Relaxed structures from a DFT study of hexafluorobutadiene adsorbed on bare anatase TiO2(101)

They can include metastable forms and reference structures, such as a clean host or a free molecule. Learned potentials proposed many of the starting structures, and made any amorphous part.

A slab (C4F6O96Ti48), relaxed in r2SCAN+rVV10 with the first 36 atoms held:
154
Lattice="11.3252 0 0 0 10.2475 0 0 0 34" pbc="T T F"
O 3.773 1.525 5
O 7.548 1.525 5
O 11.323 1.525 5
O 1.885 6.649 5
O 5.661 6.649 5
O 9.436 6.649 5
O 1.886 3.627 5.66
O 5.661 3.627 5.66
O 9.436 3.627 5.66
O 3.773 8.751 5.66
O 7.548 8.751 5.66
O 11.323 8.751 5.66
Ti 3.774 3.12 5.878
Ti 7.549 3.12 5.878
Ti 11.324 3.12 5.878
Ti 1.886 8.243 5.878
Ti 5.661 8.243 5.878
Ti 9.436 8.243 5.878
Ti 3.773 0.345 6.408
Ti 7.548 0.345 6.408
Ti 11.323 0.345 6.408
O 3.773 5.083 6.402
O 7.548 5.083 6.402
O 11.323 5.083 6.402
Ti 1.885 5.469 6.408
Ti 5.66 5.469 6.408
Ti 9.435 5.469 6.408
O 1.886 10.207 6.402
O 5.661 10.207 6.402
O 9.436 10.207 6.402
O 3.773 2.171 7.378
O 7.549 2.171 7.378
O 11.324 2.171 7.378
O 1.886 7.295 7.378
O 5.661 7.295 7.378
O 9.436 7.295 7.378
O 1.886 5.042 8.45
O 5.662 5.041 8.45
O 9.436 5.041 8.45
O 3.774 10.162 8.454
O 7.549 10.163 8.452
O 11.324 10.162 8.453
Ti 3.775 1.665 9.32
Ti 7.549 1.669 9.322
Ti 11.323 1.666 9.32
Ti 1.886 6.795 9.32
Ti 5.662 6.794 9.321
Ti 9.436 6.794 9.321
O 1.887 2.067 9.372
O 5.661 2.068 9.371
O 9.437 2.068 9.371
O 3.774 7.194 9.37
O 7.549 7.195 9.37
O 11.324 7.194 9.37
O 3.774 3.565 9.939
O 7.549 3.565 9.94
O 11.324 3.565 9.938
O 1.886 8.688 9.947
O 5.661 8.688 9.948
O 9.436 8.688 9.948
Ti 1.886 3.948 9.986
Ti 5.661 3.95 9.989
Ti 9.437 3.95 9.989
Ti 3.774 9.072 9.998
Ti 7.549 9.075 9.993
Ti 11.324 9.073 9.997
O 3.776 0.606 10.845
O 7.549 0.609 10.845
O 11.322 0.606 10.845
O 1.887 5.735 10.844
O 5.66 5.733 10.844
O 9.438 5.733 10.843
O 1.887 3.531 11.949
O 5.663 3.53 11.957
O 9.436 3.529 11.957
O 0.002 8.646 11.969
O 3.772 8.645 11.971
O 7.548 8.652 11.964
Ti 3.778 0.18 12.813
Ti 7.55 0.187 12.816
Ti 11.322 0.18 12.812
Ti 1.887 5.32 12.803
Ti 5.662 5.314 12.811
Ti 9.436 5.313 12.811
O 1.887 0.57 12.856
O 5.663 0.571 12.863
O 9.437 0.571 12.862
O 0 5.701 12.862
O 3.774 5.702 12.862
O 7.549 5.7 12.86
O -0.001 2.067 13.426
O 3.776 2.068 13.424
O 7.55 2.068 13.433
O 5.663 7.191 13.443
O 9.436 7.192 13.438
Ti 1.888 2.461 13.463
Ti 5.661 2.469 13.48
Ti 9.438 2.47 13.48
O 1.887 7.186 13.465
Ti 3.776 7.59 13.511
Ti 7.549 7.594 13.489
Ti 11.322 7.589 13.506
O 1.889 4.219 14.337
O 5.662 4.224 14.347
O 9.436 4.223 14.346
O 0 9.349 14.357
O 7.551 9.349 14.356
O 3.776 9.351 14.357
O 1.89 1.975 15.407
O 5.66 1.977 15.428
O 9.439 1.976 15.428
O 7.553 7.102 15.435
O 3.803 7.1 15.459
O 11.292 7.098 15.454
Ti 1.886 3.824 16.343
Ti 5.661 3.811 16.39
Ti 9.438 3.807 16.39
O 3.778 4.201 16.385
O 7.551 4.197 16.379
O 11.321 4.205 16.373
Ti 0.004 8.929 16.394
Ti 3.775 8.932 16.397
Ti 7.551 8.931 16.4
O 1.889 9.328 16.381
O 5.663 9.324 16.4
O 9.439 9.32 16.401
Ti 1.887 1.037 16.91
Ti 5.662 1.033 16.929
Ti 9.44 1.031 16.928
Ti 7.551 6.152 16.934
Ti 11.314 6.15 16.973
Ti 3.784 6.157 16.983
O 1.889 5.663 17.085
O 0.003 0.531 17.152
O 3.772 0.535 17.157
O 7.551 0.529 17.156
O 5.673 5.648 17.162
O 9.43 5.644 17.17
O 1.877 2.644 17.776
O 5.664 2.635 17.802
O 9.443 2.633 17.802
O 0.03 7.776 17.816
O 3.756 7.783 17.821
O 7.55 7.755 17.809
F 3.645 5.354 19.236
F 0.231 5.356 19.251
C 2.514 4.875 19.871
C 1.361 5.717 19.962
F 3.599 2.827 20.086
C 2.578 3.606 20.268
C 1.274 6.844 20.668
F 0.24 7.627 20.705
F 1.595 3.014 20.888
F 2.258 7.281 21.409

A slab (C4F6O96Ti48), relaxed in r2SCAN+rVV10 with the first 36 atoms held:
154
Lattice="11.3252 0 0 0 10.2475 0 0 0 34" pbc="T T F"
O 3.773 1.525 5
O 7.548 1.525 5
O 11.323 1.525 5
O 1.885 6.649 5
O 5.661 6.649 5
O 9.436 6.649 5
O 1.886 3.627 5.66
O 5.661 3.627 5.66
O 9.436 3.627 5.66
O 3.773 8.751 5.66
O 7.548 8.751 5.66
O 11.323 8.751 5.66
Ti 3.774 3.12 5.878
Ti 7.549 3.12 5.878
Ti 11.324 3.12 5.878
Ti 1.886 8.243 5.878
Ti 5.661 8.243 5.878
Ti 9.436 8.243 5.878
Ti 3.773 0.345 6.408
Ti 7.548 0.345 6.408
Ti 11.323 0.345 6.408
O 3.773 5.083 6.402
O 7.548 5.083 6.402
O 11.323 5.083 6.402
Ti 1.885 5.469 6.408
Ti 5.66 5.469 6.408
Ti 9.435 5.469 6.408
O 1.886 10.207 6.402
O 5.661 10.207 6.402
O 9.436 10.207 6.402
O 3.773 2.171 7.378
O 7.549 2.171 7.378
O 11.324 2.171 7.378
O 1.886 7.295 7.378
O 5.661 7.295 7.378
O 9.436 7.295 7.378
O 1.885 5.039 8.451
O 5.661 5.038 8.453
O 9.435 5.039 8.452
O 3.773 10.164 8.45
O 7.548 10.165 8.45
O 11.323 10.165 8.45
Ti 3.773 1.669 9.32
Ti 7.549 1.67 9.32
Ti 11.323 1.669 9.32
Ti 1.886 6.792 9.321
Ti 5.66 6.788 9.32
Ti 9.436 6.79 9.321
O 1.885 2.07 9.37
O 5.661 2.069 9.37
O 9.436 2.069 9.37
O 3.774 7.191 9.371
O 7.548 7.191 9.371
O 11.323 7.191 9.371
O 3.773 3.564 9.945
O 7.548 3.564 9.946
O 11.323 3.564 9.946
O 1.886 8.688 9.94
O 5.661 8.688 9.939
O 9.436 8.688 9.94
Ti 5.66 3.947 9.998
Ti 9.436 3.949 9.995
Ti 1.886 3.95 9.992
Ti 3.774 9.073 9.989
Ti 7.548 9.072 9.988
Ti 11.323 9.073 9.989
O 3.774 0.609 10.844
O 7.548 0.61 10.844
O 11.322 0.609 10.844
O 1.886 5.732 10.844
O 5.66 5.729 10.846
O 9.436 5.73 10.845
O 1.886 3.527 11.961
O 5.662 3.521 11.967
O 9.433 3.523 11.967
O 3.773 8.652 11.956
O 7.548 8.653 11.953
O 11.324 8.652 11.956
Ti 3.773 0.189 12.809
Ti 7.548 0.192 12.806
Ti 11.322 0.189 12.809
Ti 1.886 5.31 12.813
Ti 5.659 5.303 12.81
Ti 9.437 5.305 12.814
O 1.885 0.576 12.859
O 5.661 0.574 12.862
O 9.435 0.576 12.861
O 3.773 5.693 12.862
O 7.548 5.692 12.859
O 11.323 5.695 12.86
O 3.772 2.066 13.441
O 11.322 2.067 13.441
O 1.885 7.191 13.431
O 5.66 7.19 13.427
O 9.436 7.19 13.427
O 7.548 2.063 13.453
Ti 1.885 2.469 13.486
Ti 5.66 2.462 13.507
Ti 9.436 2.467 13.5
Ti 3.775 7.591 13.48
Ti 7.547 7.586 13.472
Ti 11.322 7.591 13.478
O 3.772 9.345 14.345
O 7.55 9.344 14.343
O 11.321 9.345 14.346
O 1.884 4.226 14.353
O 5.661 4.222 14.354
O 9.438 4.223 14.357
O 1.884 1.98 15.43
O 9.443 1.973 15.45
O 3.773 7.099 15.427
O 7.549 7.096 15.415
O 11.321 7.096 15.425
O 5.651 1.966 15.453
Ti 1.887 3.807 16.396
Ti 5.662 3.806 16.386
Ti 9.434 3.803 16.402
O 3.772 4.198 16.392
O 7.551 4.199 16.384
O 11.322 4.195 16.397
Ti 3.775 8.933 16.386
Ti 7.542 8.939 16.361
Ti 11.324 8.932 16.382
O 1.885 9.317 16.379
O 5.66 9.327 16.377
O 9.435 9.322 16.388
Ti 1.884 1.029 16.927
Ti 3.775 6.156 16.929
Ti 7.548 6.156 16.918
Ti 11.322 6.154 16.928
Ti 5.652 1.029 16.983
Ti 9.438 1.026 16.959
O 0.005 0.524 17.148
O 3.764 0.526 17.147
O 7.55 0.522 17.148
O 5.663 5.654 17.147
O 1.885 5.651 17.155
O 9.435 5.651 17.159
O 1.887 2.629 17.804
O 9.424 2.638 17.821
O 5.676 2.659 17.808
O 3.778 7.759 17.799
O 7.548 7.76 17.783
O 11.322 7.759 17.797
F 5.619 0.286 19.284
F 9.494 0.09 19.385
C 8.796 9.352 19.938
C 6.715 0.396 20.111
F 9.523 8.296 20.134
C 7.512 9.464 20.263
F 6.162 2.617 20.577
C 6.905 1.563 20.726
F 6.895 8.373 20.757
F 7.891 1.767 21.562

A slab (C4F6O96Ti48), relaxed in r2SCAN+rVV10 with the first 36 atoms held:
154
Lattice="11.3252 0 0 0 10.2475 0 0 0 34" pbc="T T F"
O 3.773 1.525 5
O 7.548 1.525 5
O 11.323 1.525 5
O 1.885 6.649 5
O 5.661 6.649 5
O 9.436 6.649 5
O 1.886 3.627 5.66
O 5.661 3.627 5.66
O 9.436 3.627 5.66
O 3.773 8.751 5.66
O 7.548 8.751 5.66
O 11.323 8.751 5.66
Ti 3.774 3.12 5.878
Ti 7.549 3.12 5.878
Ti 11.324 3.12 5.878
Ti 1.886 8.243 5.878
Ti 5.661 8.243 5.878
Ti 9.436 8.243 5.878
Ti 3.773 0.345 6.408
Ti 7.548 0.345 6.408
Ti 11.323 0.345 6.408
O 3.773 5.083 6.402
O 7.548 5.083 6.402
O 11.323 5.083 6.402
Ti 1.885 5.469 6.408
Ti 5.66 5.469 6.408
Ti 9.435 5.469 6.408
O 1.886 10.207 6.402
O 5.661 10.207 6.402
O 9.436 10.207 6.402
O 3.773 2.171 7.378
O 7.549 2.171 7.378
O 11.324 2.171 7.378
O 1.886 7.295 7.378
O 5.661 7.295 7.378
O 9.436 7.295 7.378
O 1.885 5.04 8.452
O 5.661 5.04 8.451
O 9.435 5.04 8.451
O 3.774 10.163 8.451
O 7.548 10.164 8.452
O 11.323 10.163 8.452
Ti 3.773 1.669 9.321
Ti 7.548 1.669 9.322
Ti 11.322 1.668 9.32
Ti 1.886 6.792 9.321
Ti 5.661 6.792 9.322
Ti 9.435 6.792 9.322
O 1.885 2.069 9.371
O 5.661 2.069 9.37
O 9.436 2.069 9.371
O 3.774 7.193 9.371
O 7.548 7.193 9.371
O 11.324 7.192 9.371
O 3.773 3.564 9.943
O 7.548 3.564 9.944
O 11.323 3.564 9.944
O 1.886 8.688 9.942
O 5.661 8.688 9.945
O 9.436 8.688 9.944
Ti 1.885 3.949 9.992
Ti 5.66 3.95 9.991
Ti 9.436 3.95 9.991
Ti 3.773 9.075 9.992
Ti 7.548 9.074 9.992
Ti 11.324 9.072 9.992
O 3.773 0.608 10.844
O 7.548 0.609 10.845
O 11.321 0.607 10.844
O 1.887 5.732 10.846
O 5.661 5.731 10.845
O 9.435 5.731 10.845
O 1.886 3.526 11.96
O 5.66 3.525 11.962
O 9.434 3.526 11.962
O 0.001 8.647 11.961
O 3.77 8.65 11.961
O 7.55 8.652 11.96
Ti 3.773 0.186 12.814
Ti 7.547 0.187 12.814
Ti 11.321 0.184 12.807
Ti 1.887 5.31 12.812
Ti 5.662 5.308 12.814
Ti 9.435 5.308 12.815
O 1.884 0.572 12.858
O 5.66 0.574 12.861
O 9.435 0.572 12.863
O 0 5.697 12.859
O 3.773 5.697 12.862
O 7.548 5.693 12.864
O 3.772 2.066 13.439
O 7.547 2.066 13.442
O 11.322 2.065 13.436
O 5.663 7.191 13.425
O 9.434 7.191 13.43
Ti 1.884 2.463 13.482
Ti 5.66 2.468 13.487
Ti 9.436 2.468 13.488
O 1.887 7.186 13.454
Ti 3.775 7.591 13.486
Ti 7.548 7.592 13.484
Ti 11.322 7.585 13.49
O 1.885 4.217 14.348
O 11.323 9.345 14.348
O 5.659 4.221 14.353
O 9.441 4.222 14.353
O 3.771 9.348 14.352
O 7.542 9.345 14.352
O 1.882 1.971 15.433
O 5.657 1.969 15.437
O 9.437 1.973 15.436
O 3.817 7.102 15.43
O 7.547 7.095 15.431
O 11.289 7.091 15.435
Ti 1.883 3.81 16.377
Ti 5.666 3.797 16.401
Ti 9.437 3.801 16.402
O 3.779 4.188 16.396
O 7.55 4.19 16.385
O 11.32 4.194 16.402
Ti 3.765 8.927 16.395
Ti 7.544 8.926 16.394
Ti 11.32 8.934 16.372
O 1.884 9.322 16.378
O 5.656 9.315 16.398
O 9.431 9.323 16.382
Ti 1.882 1.034 16.942
Ti 5.657 1.022 16.937
Ti 9.432 1.025 16.935
Ti 3.785 6.142 16.923
Ti 7.55 6.148 16.933
O 1.89 5.677 17.049
Ti 11.318 6.153 16.951
O 3.768 0.518 17.167
O 7.545 0.519 17.16
O 11.32 0.521 17.163
O 5.669 5.639 17.165
O 9.43 5.643 17.167
O 1.885 2.64 17.8
O 5.665 2.623 17.811
O 9.43 2.626 17.81
O 3.748 7.746 17.806
O 7.551 7.752 17.805
O 11.323 7.777 17.792
F 0.513 5.56 19.448
F 3.239 5.375 19.472
F 1.707 9.3 19.656
C 2.594 6.324 20.126
C 1.272 6.484 20.114
C 0.802 8.859 20.497
C 0.566 7.569 20.731
F 3.414 7.097 20.78
F 0.17 9.836 21.092
F 10.901 7.246 21.586

A slab (C4F6O96Ti48), relaxed in r2SCAN+rVV10 with the first 36 atoms held:
154
Lattice="11.3252 0 0 0 10.2475 0 0 0 34" pbc="T T F"
O 3.773 1.525 5
O 7.548 1.525 5
O 11.323 1.525 5
O 1.885 6.649 5
O 5.661 6.649 5
O 9.436 6.649 5
O 1.886 3.627 5.66
O 5.661 3.627 5.66
O 9.436 3.627 5.66
O 3.773 8.751 5.66
O 7.548 8.751 5.66
O 11.323 8.751 5.66
Ti 3.774 3.12 5.878
Ti 7.549 3.12 5.878
Ti 11.324 3.12 5.878
Ti 1.886 8.243 5.878
Ti 5.661 8.243 5.878
Ti 9.436 8.243 5.878
Ti 3.773 0.345 6.408
Ti 7.548 0.345 6.408
Ti 11.323 0.345 6.408
O 3.773 5.083 6.402
O 7.548 5.083 6.402
O 11.323 5.083 6.402
Ti 1.885 5.469 6.408
Ti 5.66 5.469 6.408
Ti 9.435 5.469 6.408
O 1.886 10.207 6.402
O 5.661 10.207 6.402
O 9.436 10.207 6.402
O 3.773 2.171 7.378
O 7.549 2.171 7.378
O 11.324 2.171 7.378
O 1.886 7.295 7.378
O 5.661 7.295 7.378
O 9.436 7.295 7.378
O 1.885 5.039 8.451
O 5.661 5.04 8.451
O 9.435 5.04 8.451
O 3.773 10.164 8.452
O 7.548 10.163 8.451
O 11.323 10.163 8.451
Ti 3.774 1.668 9.321
Ti 7.548 1.668 9.322
Ti 11.323 1.668 9.322
Ti 1.885 6.791 9.32
Ti 5.661 6.792 9.322
Ti 9.435 6.792 9.322
O 1.886 2.068 9.371
O 5.661 2.068 9.371
O 9.436 2.069 9.371
O 3.772 7.192 9.371
O 7.548 7.192 9.37
O 11.323 7.192 9.37
O 3.773 3.564 9.942
O 7.548 3.564 9.945
O 11.323 3.564 9.943
O 1.885 8.688 9.944
O 5.66 8.688 9.943
O 9.435 8.688 9.944
Ti 1.886 3.947 9.992
Ti 5.661 3.95 9.991
Ti 9.436 3.95 9.992
Ti 3.773 9.072 9.991
Ti 7.548 9.074 9.99
Ti 11.323 9.074 9.991
O 3.774 0.608 10.846
O 7.548 0.606 10.844
O 11.323 0.607 10.844
O 1.883 5.73 10.844
O 5.661 5.731 10.844
O 9.435 5.732 10.845
O 1.889 3.522 11.961
O 5.657 3.526 11.961
O 9.438 3.528 11.96
O 3.773 8.648 11.959
O 7.548 8.648 11.961
O 11.321 8.649 11.961
Ti 3.774 0.185 12.811
Ti 7.549 0.183 12.814
Ti 11.322 0.183 12.815
Ti 1.883 5.306 12.807
Ti 5.66 5.308 12.814
Ti 9.434 5.309 12.814
O 1.887 0.572 12.859
O 5.66 0.572 12.862
O 9.436 0.568 12.864
O 3.772 5.694 12.858
O 7.547 5.696 12.86
O 11.322 5.694 12.863
O 7.55 2.067 13.424
O 11.321 2.066 13.429
O 1.884 7.187 13.435
O 5.659 7.188 13.438
O 9.435 7.189 13.441
O 3.774 2.061 13.454
Ti 1.884 2.46 13.49
Ti 5.662 2.466 13.486
Ti 9.435 2.466 13.484
Ti 3.771 7.585 13.481
Ti 7.547 7.591 13.487
Ti 11.323 7.591 13.487
O 1.886 4.22 14.348
O 3.772 9.339 14.348
O 5.658 4.223 14.352
O 9.429 4.22 14.352
O 0.002 9.344 14.353
O 7.546 9.343 14.353
O 1.851 1.966 15.435
O 5.705 1.977 15.429
O 9.434 1.969 15.431
O 0 7.095 15.435
O 3.769 7.092 15.431
O 7.544 7.091 15.436
Ti 1.881 3.808 16.373
Ti 5.652 3.801 16.396
Ti 9.431 3.8 16.394
O 3.771 4.196 16.378
O 7.543 4.189 16.398
O 11.318 4.197 16.382
Ti 3.77 8.932 16.375
Ti 7.553 8.918 16.4
Ti 11.324 8.923 16.401
O 1.882 9.315 16.401
O 5.666 9.309 16.396
O 9.437 9.312 16.384
Ti 5.673 1.016 16.922
Ti 9.438 1.022 16.933
Ti 7.544 6.143 16.936
Ti 11.319 6.147 16.934
Ti 3.769 6.155 16.941
O 3.777 0.551 17.046
Ti 1.88 1.026 16.951
O 7.556 0.513 17.165
O 11.317 0.517 17.166
O 1.882 5.642 17.163
O 5.655 5.64 17.167
O 9.432 5.641 17.159
O 5.635 2.619 17.806
O 9.437 2.626 17.804
O 1.885 2.65 17.792
O 7.552 7.745 17.811
O 11.317 7.747 17.81
O 3.772 7.762 17.799
F 2.398 0.414 19.434
F 5.126 0.229 19.463
F 3.584 4.156 19.672
C 4.478 1.174 20.122
C 3.157 1.332 20.108
C 2.68 3.705 20.508
C 2.448 2.412 20.732
F 5.297 1.944 20.782
F 2.043 4.674 21.11
F 1.457 2.08 21.583
